Relaxed surfaces of MgCdGe2P4 (I-4)

Miller indices refer to the conventional cell with roughly a = 5.8 Å, c = 10.8 Å. A slab's termination, or an adsorbate's site, needn't be the most stable one. Unless it was free, the lattice is the bulk crystal's, which may come from another functional.

A (100) slab with S added as an adsorbate (Cd3Ge6Mg3P12S), relaxed in r2SCAN with the first 14 atoms held:
25
Lattice="5.7596 0 0 0 10.7248 0 0 0 22.9855" pbc="T T F"
P 3.87 3.103 5.927
P 2.189 1.691 6.098
Ge 5.753 2.543 7.441
Ge 3.283 10.704 7.46
Mg 3.193 4.893 7.555
Cd 5.234 8.85 7.559
P 1.14 4.205 8.72
P 1.706 9.406 8.715
P 4.429 1.35 8.927
P 4.312 6.773 8.885
Cd 2.88 2.878 10.243
Ge 0 5.538 10.243
Ge 2.88 8.023 10.243
Mg 0 10.547 10.243
P 1.334 1.324 11.631
P 1.457 6.752 11.574
P 4.032 9.425 11.738
P 4.64 4.212 11.755
Mg 2.669 5.019 12.988
Cd 0.245 8.541 12.977
Ge 2.709 0.188 13.084
Ge 0.115 2.658 13.091
P 3.77 1.886 14.396
P 2.006 3.233 14.592
S 1.614 9.733 14.597
